Relaxed surfaces of SrLa5Se8 (I-4)

Miller indices refer to the conventional cell with roughly a = 9.1 Å, c = 9.1 Å. A slab's termination, or an adsorbate's site, needn't be the most stable one. Unless it was free, the lattice is the bulk crystal's, which may come from another functional.

A (100) slab with Se2 beyond the crystal's formula (La30Se50Sr6), relaxed in r2SCAN+rVV10:
86
Lattice="9.0727 0 0 0 18.1898 0 0 0 30.6573" pbc="T T F"
Se 1.171 11.403 8.19
Sr 9.07 8.702 8.528
La 2.324 13.971 8.717
Se 8.348 5.857 9.136
Se 2.789 7.714 9.122
Se 8.686 15.012 9.158
Se 3.054 16.799 9.167
Se 5.064 13.087 9.802
La 5.53 6.683 9.902
Se 6.324 9.621 9.913
La 5.898 15.997 9.925
Se 5.026 3.845 10.184
Se 6.352 0.668 10.25
La 3.326 10.364 10.432
La 8.08 12.293 10.404
La 3.459 1.245 10.811
La 7.916 3.325 10.792
Se 0.502 0.714 11.545
Se 0.486 9.719 11.453
Se 1.823 13.028 11.467
Se 1.769 3.805 11.57
La 1.209 6.718 11.671
La 1.172 16.033 11.812
Se 7.352 6.177 12.423
Se 4.061 7.452 12.416
Se 7.389 15.326 12.444
Se 4.131 16.608 12.436
Sr 4.634 13.601 12.938
La 6.823 9.109 12.952
La 6.884 0.045 13.133
Sr 4.534 4.505 13.132
Se 4.087 10.641 13.539
Se 7.393 12.041 13.533
Se 4.106 1.539 13.802
Se 7.352 2.981 13.805
La 1.198 11.35 14.102
La 1.187 2.279 14.249
Se 0.497 8.411 14.57
Se 1.793 14.328 14.625
Se 0.512 17.541 14.712
Se 1.781 5.205 14.786
La 3.396 7.899 15.305
La 7.97 14.835 15.326
La 3.434 16.997 15.331
La 7.932 5.744 15.352
Se 6.318 8.438 15.871
Se 5.048 14.291 15.946
Se 6.329 17.504 16.033
Se 5.033 5.231 16.088
La 5.723 11.363 16.408
La 5.735 2.293 16.555
Se 2.816 10.661 16.852
Se 8.642 12.103 16.856
Se 2.857 1.601 17.124
Se 8.623 3.002 17.118
Sr 9.071 9.137 17.525
La 2.347 13.597 17.524
Sr 0.098 0.042 17.719
La 2.287 4.533 17.705
Se 8.597 6.19 18.241
Se 2.815 7.466 18.234
Se 8.667 15.224 18.221
Se 2.853 16.506 18.213
La 5.708 15.799 18.845
La 5.746 6.924 18.986
Se 6.306 9.837 19.087
Se 5.038 12.928 19.113
Se 6.359 0.615 19.19
Se 5.022 3.924 19.204
La 7.996 12.397 19.846
La 3.38 10.317 19.865
La 7.863 3.279 20.225
La 3.543 1.35 20.254
Se 1.815 12.974 20.407
Se 0.489 9.797 20.473
Se 1.788 4.021 20.744
La 1.361 15.835 20.733
La 0.993 6.959 20.755
Se 0.527 0.555 20.856
Se 7.326 5.928 21.535
Se 3.811 7.785 21.521
Se 7.591 15.033 21.49
Se 4.149 16.82 21.5
La 6.861 17.861 21.941
Sr 4.534 4.941 22.13
Se 5.707 2.24 22.467

A (100) slab with La6Se10 beyond the crystal's formula (La16Se26Sr2), relaxed in r2SCAN+rVV10:
44
Lattice="9.0727 0 0 0 9.0949 0 0 0 30.6573" pbc="T T F"
Se 1.305 2.095 8.314
La 2.366 4.702 8.666
Se 3.075 7.503 9.112
Se 8.705 5.75 9.18
Se 5.086 3.913 9.789
La 5.917 6.777 9.908
Se 6.257 0.58 10.157
La 8.216 2.929 10.253
La 3.27 1.144 10.475
Se 1.856 3.867 11.504
Se 0.515 0.604 11.627
La 1.164 6.798 11.801
Se 4.09 7.454 12.403
Se 7.366 6.289 12.473
Sr 4.652 4.45 12.925
La 6.79 0.085 13.076
Se 7.403 2.983 13.613
Se 4.067 1.531 13.676
La 1.178 2.243 14.196
Se 1.761 5.213 14.672
Se 0.484 8.434 14.751
La 3.414 7.887 15.291
La 7.95 5.756 15.366
Se 5.02 5.209 15.907
Se 6.297 8.429 15.985
La 5.715 2.304 16.461
Se 2.867 1.565 17.044
Se 8.603 3.016 16.982
La 2.253 4.463 17.581
Sr 0.115 0.098 17.732
Se 2.83 7.353 18.184
Se 8.626 6.188 18.254
La 5.7 6.844 18.856
Se 5.051 3.943 19.03
Se 6.392 0.68 19.153
La 7.806 3.403 20.182
La 3.679 1.619 20.404
Se 1.721 3.967 20.501
La 1.381 6.866 20.749
Se 0.55 0.634 20.869
Se 7.611 6.139 21.546
Se 4.169 7.893 21.477
La 6.903 8.94 21.991
Se 5.841 2.453 22.344

A (100) slab with La10Se16 beyond the crystal's formula (La30Se48Sr4), relaxed in r2SCAN+rVV10:
82
Lattice="9.0727 0 0 0 18.1898 0 0 0 30.6573" pbc="T T F"
Se 1.397 11.178 8.349
La 2.342 13.848 8.706
Se 8.677 14.822 9.158
Se 3.068 16.694 9.169
Se 8.709 5.752 9.351
La 6.057 6.63 9.906
Se 5.056 13.028 9.862
La 5.918 15.898 9.931
Se 6.138 9.605 10.033
Se 5.131 3.884 10.067
Se 6.34 0.59 10.212
La 8.165 11.985 10.247
La 3.242 10.399 10.622
La 7.985 3.151 10.749
La 3.47 1.194 10.783
Se 0.525 0.63 11.501
Se 1.805 12.975 11.52
Se 1.802 3.732 11.555
Se 0.453 9.628 11.572
La 1.169 15.951 11.805
La 0.966 6.619 11.901
Se 3.847 7.47 12.023
Se 4.119 16.583 12.431
Se 7.38 15.346 12.466
Se 7.18 6.204 12.603
Sr 4.485 4.535 12.989
La 6.76 9.175 13.002
Sr 4.632 13.577 12.965
La 6.862 0.026 13.129
Se 4.05 10.614 13.632
Se 7.371 12.066 13.572
Se 7.353 2.966 13.741
Se 4.107 1.54 13.752
La 1.186 2.256 14.21
La 1.133 11.335 14.174
Se 1.775 14.324 14.64
Se 1.687 5.217 14.725
Se 0.394 8.406 14.71
Se 0.496 17.533 14.694
La 3.339 7.887 15.168
La 7.955 14.835 15.339
La 3.418 16.997 15.318
La 7.875 5.755 15.489
Se 4.93 5.236 15.947
Se 6.224 8.425 15.932
Se 5.032 14.299 15.964
Se 6.311 17.509 16.017
La 5.722 11.386 16.447
La 5.67 2.307 16.483
Se 2.817 10.677 16.917
Se 8.644 12.103 16.905
Se 8.586 3.028 17.025
Se 2.834 1.576 17.086
La 2.326 13.616 17.529
Sr 0.096 0.066 17.692
La 2.223 4.468 17.655
Sr 9.021 9.108 17.669
Se 2.644 7.438 18.054
Se 8.656 15.249 18.226
Se 2.844 16.487 18.191
Se 8.383 6.172 18.635
La 5.502 7.023 18.756
La 5.706 15.881 18.852
Se 6.342 0.668 19.137
Se 4.99 4.014 19.086
Se 6.339 9.91 19.103
Se 5.061 13.012 19.156
La 3.449 10.491 19.909
La 8.006 12.449 19.875
La 7.779 3.244 20.036
La 3.629 1.658 20.41
Se 1.804 13.052 20.446
Se 1.601 4.037 20.624
Se 0.594 9.758 20.59
La 1.382 15.934 20.726
Se 0.52 0.615 20.795
La 1.521 7.013 20.751
Se 4.172 7.891 21.307
Se 7.604 15.138 21.489
Se 4.14 17.01 21.499
La 6.878 17.984 21.951
Se 5.933 2.464 22.309

A (100) slab with La8Se14 beyond the crystal's formula (La28Se46Sr4), relaxed in r2SCAN+rVV10:
78
Lattice="9.0727 0 0 0 18.1898 0 0 0 27.9349" pbc="T T F"
Se 3.031 17.167 7.544
Se 8.305 14.811 7.557
Se 2.636 7.885 7.973
La 5.642 15.924 8.421
La 5.245 6.934 8.566
Se 5.222 3.999 8.666
Se 4.972 13.054 8.708
Se 6.176 9.698 8.795
Se 6.355 0.642 8.851
La 3.463 1.274 9.318
La 3.315 10.565 9.342
La 7.845 12.479 9.319
La 7.962 3.152 9.5
La 1.148 15.946 9.498
Se 1.732 3.957 10.035
Se 0.55 0.695 10.182
Se 0.423 9.864 10.154
Se 1.658 13.027 10.161
La 1.329 6.977 10.502
Se 7.507 6.224 10.739
Se 3.96 16.604 10.946
Se 7.433 15.299 10.96
Se 4.171 7.431 11.245
La 6.869 9.146 11.626
Sr 4.44 13.687 11.641
Sr 4.533 4.444 11.674
La 6.891 18.11 11.67
Se 4.074 1.53 12.343
Se 4.031 10.638 12.321
Se 7.274 12.068 12.348
Se 7.334 2.958 12.362
La 1.117 11.437 12.796
La 1.192 2.22 12.851
Se 0.532 8.426 13.281
Se 1.813 5.213 13.377
Se 1.716 14.313 13.426
Se 0.454 17.565 13.367
La 7.957 5.723 13.85
La 3.36 16.945 13.924
La 7.896 14.887 14.011
La 3.421 7.92 14.085
Se 6.252 17.519 14.509
Se 6.349 8.43 14.558
Se 4.99 14.267 14.568
Se 5.068 5.216 14.654
La 5.654 2.206 15.139
La 5.728 11.422 15.084
Se 2.738 1.574 15.586
Se 8.567 3.004 15.614
Se 2.797 10.684 15.573
Se 8.611 12.112 15.592
La 2.332 4.497 16.309
Sr 9.069 9.199 16.261
La 2.355 13.722 16.264
Sr 8.976 18.145 16.294
Se 8.708 6.211 16.69
Se 8.497 15.228 16.989
Se 2.897 16.533 16.975
Se 2.971 7.419 17.196
La 5.866 6.665 17.433
Se 6.194 0.615 17.774
Se 4.96 3.778 17.781
Se 5.087 12.948 17.753
Se 6.269 9.685 17.9
La 3.425 10.491 18.435
La 5.684 15.886 18.437
La 3.309 1.163 18.616
La 7.852 3.077 18.593
La 7.999 12.368 18.617
Se 1.64 3.944 19.14
Se 1.819 13 19.084
Se 0.436 0.589 19.227
Se 0.686 9.644 19.269
La 0.708 6.708 19.369
La 1.105 15.908 19.514
Se 7.172 5.758 19.962
Se 7.568 14.666 20.391
Se 3.769 17.021 20.377

A (100) slab with La12Se18 beyond the crystal's formula (La17Se26Sr), relaxed in r2SCAN+rVV10:
44
Lattice="9.0727 0 0 0 9.0949 0 0 0 30.6135" pbc="T T F"
Se 6.017 1.479 7.926
La 3.296 1.383 8.823
La 8.008 3.378 8.796
Se 1.793 3.965 9.01
Se 0.42 0.592 9.076
Se 7.484 6.152 9.884
La 1.289 6.811 9.89
Se 4.039 7.696 9.879
La 6.756 9.069 10.503
Se 4.123 1.643 11.55
Se 7.392 2.843 11.52
La 1.23 2.293 12.04
Se 1.693 5.243 12.448
Se 0.483 8.45 12.352
La 7.803 5.705 12.95
La 3.464 7.886 12.949
Se 6.333 8.454 13.605
Se 4.949 5.242 13.734
La 5.661 2.324 14.147
Se 2.768 1.603 14.684
Se 8.58 2.98 14.691
Sr 9.065 0 15.307
La 2.242 4.547 15.307
Se 8.58 6.114 15.923
Se 2.768 7.492 15.93
La 5.661 6.771 16.466
Se 4.949 3.853 16.88
Se 6.333 0.641 17.009
La 3.464 1.209 17.665
La 7.803 3.39 17.664
Se 1.693 3.852 18.166
Se 0.483 0.644 18.262
La 1.23 6.802 18.573
Se 7.392 6.252 19.093
Se 4.123 7.452 19.064
La 6.756 0.026 20.111
Se 4.039 1.398 20.735
La 1.289 2.284 20.723
Se 7.484 2.943 20.73
Se 0.42 8.503 21.537
Se 1.793 5.13 21.603
La 8.008 5.717 21.818
La 3.296 7.712 21.791
Se 6.017 7.616 22.687

A (100) slab with La3Se6Sr beyond the crystal's formula (La13Se22Sr3), relaxed in r2SCAN+rVV10:
38
Lattice="9.0727 0 0 0 9.0949 0 0 0 27.8765" pbc="T T F"
Se 0.155 0.843 7.909
La 1.093 7.307 8.459
Se 4.016 7.444 8.701
Se 7.443 6.334 8.75
La 6.621 0.091 9.322
Sr 4.797 4.582 9.38
Se 4.054 1.625 10.065
Se 7.282 2.97 10.18
La 1.099 2.169 10.526
Se 1.794 5.105 10.774
Se 0.532 8.391 11.104
La 7.977 5.664 11.621
La 3.462 7.923 11.651
Se 6.367 8.456 12.268
Se 4.997 5.254 12.371
La 5.697 2.3 12.749
Se 2.8 1.622 13.282
Se 8.659 2.975 13.298
Sr 0.021 0 13.938
La 2.255 4.547 13.938
Se 8.659 6.119 14.579
Se 2.8 7.473 14.594
La 5.697 6.795 15.128
Se 4.997 3.841 15.506
Se 6.367 0.639 15.609
La 3.462 1.172 16.226
La 7.977 3.431 16.256
Se 0.532 0.704 16.773
Se 1.794 3.99 17.102
La 1.099 6.926 17.35
Se 7.282 6.125 17.697
Se 4.054 7.47 17.811
Sr 4.797 4.513 18.496
La 6.621 9.004 18.555
Se 7.443 2.761 19.126
Se 4.016 1.651 19.175
La 1.093 1.788 19.418
Se 0.155 8.252 19.967

A (100) slab with Se4Sr2 beyond the crystal's formula (La30Se52Sr8), relaxed in r2SCAN+rVV10:
90
Lattice="9.0727 0 0 0 18.1898 0 0 0 30.6573" pbc="T T F"
Se 1.071 11.442 8.187
Se 1.127 2.414 8.325
Sr 9.035 8.768 8.512
Sr 0 17.943 8.616
La 2.203 13.949 8.76
Se 8.464 15.002 9.001
Se 8.346 5.999 9.115
Se 2.768 7.774 9.129
Se 2.84 16.819 9.142
Se 4.936 13.045 9.83
Se 6.336 0.595 9.94
La 5.523 6.731 9.897
Se 6.284 9.676 9.936
La 5.659 15.938 9.964
Se 5.164 3.884 10.095
La 3.185 1.623 10.242
La 8.178 3.295 10.374
La 3.272 10.4 10.449
La 7.982 12.319 10.431
Se 0.436 9.766 11.471
Se 1.716 13.064 11.5
Se 0.486 0.638 11.553
Se 1.782 3.884 11.682
La 1.184 6.785 11.667
La 1.214 16.016 12.029
Se 7.355 6.233 12.424
Se 4.045 7.432 12.425
Se 7.379 15.329 12.401
Se 4.129 16.546 12.478
La 6.785 0.102 12.99
La 6.782 9.122 12.959
Sr 4.608 13.56 12.992
Sr 4.62 4.457 13.061
Se 4.031 10.63 13.558
Se 7.358 12.054 13.574
Se 4.079 1.513 13.741
Se 7.382 2.959 13.725
La 1.19 2.289 14.22
La 1.162 11.347 14.18
Se 0.493 8.433 14.605
Se 1.815 14.306 14.716
Se 0.506 17.528 14.698
Se 1.764 5.212 14.825
La 7.924 5.762 15.337
La 3.387 7.88 15.32
La 7.965 14.817 15.304
La 3.429 17.016 15.353
Se 6.301 8.43 15.832
Se 6.351 17.526 15.942
Se 5.042 14.304 15.959
Se 5.03 5.209 16.052
La 5.726 11.353 16.437
La 5.698 2.295 16.478
Se 2.845 10.683 16.932
Se 8.615 12.129 16.916
Se 2.822 1.588 17.083
Se 8.567 3.012 17.099
Sr 0.083 9.185 17.596
Sr 0.072 0.082 17.666
La 2.245 4.521 17.698
La 2.248 13.54 17.667
Se 8.582 6.21 18.232
Se 2.819 7.409 18.233
Se 8.666 15.286 18.18
Se 2.843 16.503 18.256
La 5.751 15.817 18.629
La 5.72 6.857 18.99
Se 6.319 9.758 18.975
Se 5.022 13.004 19.104
Se 6.252 0.578 19.157
Se 4.972 3.876 19.187
La 3.446 1.324 20.227
La 7.809 3.242 20.208
La 3.642 10.347 20.283
La 7.722 12.019 20.416
Se 0.627 9.758 20.562
Se 1.747 3.967 20.722
Se 1.799 13.047 20.717
La 1.123 15.894 20.694
Se 0.4 0.597 20.828
La 0.986 6.911 20.76
Se 7.304 5.869 21.528
Se 3.809 7.643 21.543
Se 7.376 15.013 21.515
Se 3.928 16.83 21.656
La 6.74 17.883 21.897
Sr 4.537 13.889 22.041
Sr 4.499 4.874 22.145
Se 5.664 11.228 22.332
Se 5.608 2.201 22.471

A (100) slab with La10Se16 beyond the crystal's formula (La30Se48Sr4), relaxed in r2SCAN+rVV10:
82
Lattice="9.0727 0 0 0 18.1898 0 0 0 29.2823" pbc="T T F"
La 2.316 14.047 8.079
Se 8.307 5.694 8.239
Se 3.007 7.995 8.228
Se 8.593 14.749 8.344
Se 2.989 16.738 8.462
La 5.648 6.786 9.108
Se 4.948 13.081 9.175
La 5.861 15.97 9.22
Se 4.966 3.926 9.408
Se 6.254 0.653 9.506
Se 6.323 9.747 9.487
La 7.85 3.341 10.005
La 3.394 1.349 10.068
La 3.445 10.23 10.061
La 7.858 12.332 10.07
La 1.123 6.802 10.218
Se 1.74 12.966 10.715
Se 0.469 0.683 10.766
Se 1.678 3.863 10.832
Se 0.499 9.802 10.822
La 1.157 16.022 11.16
Se 7.42 6.209 11.636
Se 3.954 7.496 11.631
Se 7.364 15.25 11.711
Se 4.101 16.586 11.743
Sr 4.432 4.58 12.324
La 6.891 9.047 12.332
Sr 4.522 13.603 12.33
La 6.832 0.033 12.381
Se 4.049 1.552 13.018
Se 7.286 2.973 13.015
Se 4.066 10.649 13.02
Se 7.314 12.044 13.022
La 1.116 2.323 13.484
La 1.158 11.298 13.525
Se 1.754 14.308 13.945
Se 0.457 8.456 14.031
Se 0.46 17.53 13.96
Se 1.72 5.206 14.104
La 3.363 7.856 14.615
La 3.384 17.024 14.631
La 7.9 5.787 14.667
La 7.92 14.808 14.651
Se 6.257 8.436 15.178
Se 4.993 5.186 15.252
Se 4.996 14.302 15.323
Se 6.29 17.524 15.337
La 5.694 2.344 15.757
La 5.653 11.32 15.798
Se 2.778 1.599 16.26
Se 8.603 2.993 16.263
Se 2.749 10.669 16.267
Se 8.585 12.09 16.265
La 2.295 13.609 16.901
Sr 9.058 0.039 16.952
La 2.354 4.596 16.95
Sr 8.968 9.062 16.958
Se 8.637 15.246 17.539
Se 2.884 7.433 17.646
Se 2.828 16.582 17.572
Se 8.49 6.146 17.652
La 5.693 15.81 18.123
Se 5.035 3.84 18.46
Se 6.214 9.779 18.45
Se 5.005 12.959 18.517
Se 6.276 0.676 18.567
La 5.659 6.84 19.064
La 3.322 1.31 19.213
La 7.981 3.413 19.222
La 7.93 12.294 19.214
La 3.314 10.301 19.277
Se 1.787 3.895 19.795
Se 1.718 12.989 19.776
Se 0.429 9.716 19.875
Se 0.412 0.561 20.107
La 1.325 15.863 20.063
La 1.112 6.857 20.174
Se 7.525 15.094 20.82
Se 4.057 17.083 20.938
Se 3.771 7.949 21.043
Se 7.543 5.647 21.055
La 6.853 17.785 21.204

A (100) slab with La6Se10 beyond the crystal's formula (La26Se42Sr4), relaxed in r2SCAN+rVV10:
72
Lattice="9.0727 0 0 0 18.1898 0 0 0 27.9074" pbc="T T F"
Se 2.657 16.995 7.951
Se 5.099 3.818 8.646
La 5.26 16.025 8.569
Se 5.103 13.115 8.729
Se 6.281 0.523 8.792
Se 6.213 9.835 8.836
La 3.424 1.476 9.301
La 7.767 3.17 9.474
La 3.47 10.547 9.521
La 7.866 12.238 9.507
Se 1.623 4 10.004
Se 0.548 9.702 10.06
Se 1.694 13.008 10.076
Se 0.471 0.768 10.157
La 1.348 16.063 10.488
Se 7.518 15.264 10.714
La 1.139 6.833 10.811
Se 7.385 6.108 10.95
Se 3.936 7.643 10.937
Se 4.178 16.571 11.244
Sr 4.542 4.692 11.451
La 6.748 8.964 11.517
Sr 4.535 13.617 11.728
La 6.893 18.143 11.656
Se 4.075 1.63 12.282
Se 7.287 2.922 12.379
Se 4.066 10.698 12.406
Se 7.288 11.994 12.37
La 1.187 2.31 12.749
La 1.126 11.359 12.864
Se 0.533 17.514 13.24
Se 1.798 14.309 13.331
Se 1.753 5.245 13.375
Se 0.413 8.442 13.351
La 7.945 14.83 13.816
La 7.897 5.674 13.952
La 3.361 7.968 13.956
La 3.409 17.002 14.091
Se 6.289 8.397 14.532
Se 4.949 5.201 14.556
Se 6.334 17.523 14.576
Se 5.069 14.318 14.667
La 5.662 2.283 15.044
La 5.723 11.332 15.158
Se 2.751 1.648 15.538
Se 8.602 2.944 15.501
Se 2.751 10.72 15.529
Se 8.611 12.013 15.625
Sr 9.071 0.025 16.179
La 2.357 13.69 16.252
La 2.212 4.679 16.39
Sr 0.006 8.951 16.457
Se 8.715 15.261 16.664
Se 8.473 5.999 16.97
Se 2.848 7.535 16.958
La 5.676 6.809 17.097
Se 2.982 16.568 17.193
La 5.884 15.77 17.419
Se 6.23 0.635 17.832
Se 5.084 3.94 17.847
Se 5.008 12.874 17.751
Se 6.159 9.643 17.904
La 3.33 1.405 18.401
La 8.006 3.095 18.386
La 3.231 10.472 18.433
La 7.96 12.167 18.606
Se 1.677 3.807 19.071
Se 1.745 13.12 19.116
Se 0.567 0.527 19.178
Se 0.563 9.825 19.262
La 0.724 15.807 19.339
Se 7.194 14.837 19.956

A (100) slab with La4Se8 beyond the crystal's formula (La24Se40Sr4), relaxed in r2SCAN+rVV10:
68
Lattice="9.0727 0 0 0 18.1898 0 0 0 27.9349" pbc="T T F"
Se 8.63 14.806 8.005
La 6.011 15.76 8.584
Se 5.844 0.522 8.696
Se 6.235 9.704 8.761
Se 5.094 13.039 8.753
La 7.937 12.105 9.274
La 3.513 10.405 9.51
La 3.146 1.094 9.59
Se 2.181 3.822 10.048
Se 0.615 9.507 9.973
Se 0.387 0.443 10.062
Se 1.746 12.791 10.181
La 0.881 15.667 10.557
La 1.22 6.609 10.759
Se 3.737 16.478 10.758
Se 4.006 7.501 10.923
Se 7.461 6.121 11.085
Se 7.105 15.408 11.295
Sr 4.794 4.571 11.543
La 6.84 8.951 11.488
La 6.818 0.233 11.57
Sr 4.477 13.611 11.676
Se 7.351 11.967 12.267
Se 4.062 1.521 12.364
Se 4.138 10.636 12.354
Se 7.324 2.96 12.49
La 1.141 2.325 12.767
La 1.151 11.312 12.791
Se 0.488 8.399 13.323
Se 0.43 17.547 13.315
Se 1.805 5.184 13.404
Se 1.673 14.274 13.406
La 3.336 16.953 13.811
La 3.427 7.937 13.906
La 7.964 5.705 14.029
La 7.872 14.879 14.124
Se 6.341 8.458 14.531
Se 6.21 17.558 14.529
Se 5.024 5.244 14.612
Se 4.966 14.285 14.62
La 5.687 2.33 15.144
La 5.678 11.317 15.168
Se 2.787 10.682 15.445
Se 8.674 3.007 15.581
Se 8.598 12.121 15.571
Se 2.815 1.675 15.668
Sr 9.014 0.031 16.259
La 2.303 4.692 16.446
Sr 0.258 9.071 16.392
La 2.282 13.41 16.365
Se 2.568 16.424 16.64
Se 2.925 7.522 16.85
Se 8.542 6.141 17.012
La 5.757 7.033 17.176
Se 8.274 15.354 17.177
La 5.417 16.165 17.378
Se 6.282 0.851 17.754
Se 6.717 9.821 17.887
Se 4.923 13.199 17.873
Se 5.152 4.136 17.962
La 7.682 12.548 18.345
La 8.05 3.238 18.425
La 3.401 1.538 18.661
Se 0.557 0.603 19.182
Se 1.698 3.939 19.174
Se 1.308 13.12 19.239
La 1.474 16.072 19.351
Se 4.094 17.026 19.93

A (100) slab with La4Se6 beyond the crystal's formula (La14Se22Sr2), relaxed in r2SCAN+rVV10:
38
Lattice="9.0727 0 0 0 9.0949 0 0 0 27.9074" pbc="T T F"
Se 2.661 7.959 7.951
Se 5.127 4.019 8.646
La 5.274 6.969 8.575
Se 6.226 0.631 8.77
La 3.362 1.47 9.326
La 7.858 3.199 9.532
Se 1.686 3.984 9.988
Se 0.46 0.774 10.181
La 1.336 6.977 10.494
Se 7.499 6.222 10.681
Se 4.167 7.481 11.236
Sr 4.518 4.51 11.673
La 6.86 9.082 11.659
Se 4.058 1.574 12.292
Se 7.293 2.995 12.392
La 1.172 2.292 12.821
Se 1.781 5.214 13.304
Se 0.498 8.419 13.261
La 7.923 5.78 13.798
La 3.386 7.862 14.11
Se 5.034 5.224 14.646
Se 6.317 8.429 14.603
La 5.709 2.255 15.086
Se 2.756 1.552 15.515
Se 8.595 2.973 15.616
Sr 9.055 0.037 16.234
La 2.324 4.56 16.248
Se 8.704 6.162 16.671
Se 2.963 7.421 17.226
La 5.872 6.665 17.413
Se 4.996 3.773 17.726
Se 6.222 0.564 17.919
La 3.322 1.348 18.375
La 7.899 3.077 18.581
Se 1.69 3.916 19.138
Se 0.591 0.528 19.261
La 0.737 6.673 19.333
Se 7.197 5.683 19.956

A (100) slab with La12Se18 beyond the crystal's formula (La32Se50Sr4), relaxed in r2SCAN+rVV10:
86
Lattice="9.0727 0 0 0 18.1898 0 0 0 30.6573" pbc="T T F"
Se 1.298 11.31 8.278
La 2.35 13.915 8.695
La 2.292 4.785 8.799
Se 8.594 5.611 9.064
Se 2.964 7.499 9.118
Se 3.074 16.773 9.135
Se 8.69 14.949 9.154
Se 5.075 13.101 9.773
Se 4.941 3.914 9.925
La 5.813 6.8 9.89
La 5.922 15.97 9.923
Se 6.206 9.713 10.103
Se 6.333 0.673 10.246
La 8.164 12.101 10.251
La 3.234 10.316 10.424
La 3.442 1.158 10.788
La 7.837 3.284 10.834
Se 1.747 3.837 11.49
Se 0.476 9.728 11.544
Se 1.825 13.022 11.48
Se 0.49 0.723 11.558
La 1.146 6.864 11.833
La 1.145 15.995 11.795
Se 7.349 6.144 12.407
Se 4.077 7.462 12.406
Se 4.103 16.598 12.423
Se 7.366 15.351 12.458
Sr 4.63 13.576 12.904
Sr 4.527 4.511 13.042
La 6.789 9.133 12.998
La 6.852 0.039 13.148
Se 4.062 10.639 13.602
Se 7.367 12.064 13.566
Se 4.074 1.563 13.758
Se 7.322 2.973 13.797
La 1.16 11.356 14.128
La 1.165 2.244 14.289
Se 1.75 14.337 14.626
Se 1.757 5.209 14.684
Se 0.46 8.412 14.654
Se 0.471 17.536 14.728
La 3.386 7.907 15.295
La 7.933 14.839 15.336
La 3.397 16.993 15.321
La 7.922 5.736 15.362
Se 5.007 14.296 15.929
Se 4.997 5.231 16.004
Se 6.293 8.433 15.973
Se 6.287 17.495 16.031
La 5.702 11.398 16.368
La 5.697 2.286 16.53
Se 2.785 10.67 16.86
Se 8.61 12.079 16.899
Se 2.831 1.578 17.091
Se 8.599 3.004 17.055
La 2.316 13.604 17.509
Sr 9.064 9.131 17.615
La 2.253 4.51 17.659
Sr 0.093 0.066 17.753
Se 8.64 15.234 18.234
Se 2.83 16.481 18.2
Se 8.614 6.181 18.252
Se 2.813 7.498 18.25
La 5.682 6.778 18.825
La 5.681 15.837 18.863
Se 5.012 3.915 19.113
Se 5.026 12.92 19.099
Se 6.361 0.62 19.177
Se 6.283 9.805 19.167
La 3.301 10.359 19.823
La 7.979 12.484 19.869
La 7.771 3.326 20.233
La 3.628 1.542 20.406
Se 1.796 12.969 20.411
Se 1.669 3.929 20.554
Se 0.405 9.728 20.732
La 1.386 15.863 20.735
La 1.277 6.843 20.767
Se 0.539 0.542 20.884
Se 7.5 6.143 21.539
Se 7.61 15.059 21.522
Se 4.154 16.884 21.503
Se 4.058 8.032 21.594
La 6.829 8.857 21.858
La 6.887 17.917 21.963
Se 5.835 2.333 22.38

A (100) slab with La6Se10 beyond the crystal's formula (La26Se42Sr4), relaxed in r2SCAN+rVV10:
72
Lattice="9.0727 0 0 0 18.1898 0 0 0 27.9349" pbc="T T F"
Se 8.712 14.854 7.967
La 6.079 15.75 8.577
Se 5.081 3.786 8.747
Se 6.206 0.483 8.756
Se 6.223 9.777 8.797
Se 5.059 13.068 8.75
La 7.926 12.21 9.347
La 3.457 1.461 9.479
La 7.767 3.07 9.491
La 3.498 10.48 9.534
Se 0.571 9.611 9.992
Se 0.503 0.608 10.066
Se 1.623 3.91 10.084
Se 1.74 12.853 10.212
La 0.978 15.776 10.495
La 1.162 6.787 10.811
Se 3.885 16.603 10.753
Se 7.416 6.075 10.979
Se 3.962 7.606 10.956
Se 7.223 15.232 11.251
Sr 4.574 4.682 11.53
La 6.798 8.956 11.488
La 6.811 -0.002 11.682
Sr 4.472 13.673 11.68
Se 7.314 11.934 12.318
Se 4.074 1.589 12.352
Se 7.295 2.912 12.402
Se 4.096 10.686 12.414
La 1.162 2.292 12.819
La 1.125 11.344 12.83
Se 0.451 8.416 13.328
Se 1.671 14.326 13.338
Se 0.415 17.537 13.282
Se 1.789 5.223 13.407
La 3.335 16.993 13.819
La 7.928 5.666 13.979
La 3.392 7.976 13.956
La 7.871 14.839 14.116
Se 6.325 8.419 14.528
Se 4.987 5.226 14.607
Se 6.207 17.507 14.597
Se 4.951 14.295 14.653
La 5.662 2.298 15.105
La 5.698 11.351 15.116
Se 8.633 2.956 15.521
Se 2.759 10.73 15.533
Se 2.777 1.708 15.617
Se 8.61 12.053 15.583
La 2.275 13.644 16.253
Sr 9.008 18.159 16.255
La 2.262 4.686 16.447
Sr 0.038 8.96 16.404
Se 2.687 16.6 16.684
Se 8.499 6.037 16.979
Se 2.88 7.567 16.956
La 5.699 6.856 17.124
Se 8.421 15.229 17.182
La 5.514 16.056 17.44
Se 6.276 0.789 17.722
Se 5.107 4.031 17.943
Se 6.16 9.732 17.851
Se 5.04 13.034 17.868
La 8.034 3.163 18.401
La 3.231 10.573 18.444
La 7.993 12.182 18.456
La 3.39 1.432 18.588
Se 1.686 3.866 19.138
Se 0.523 0.574 19.185
Se 0.545 9.857 19.188
Se 1.669 13.16 19.179
La 1.543 16.082 19.358
Se 4.176 16.978 19.968
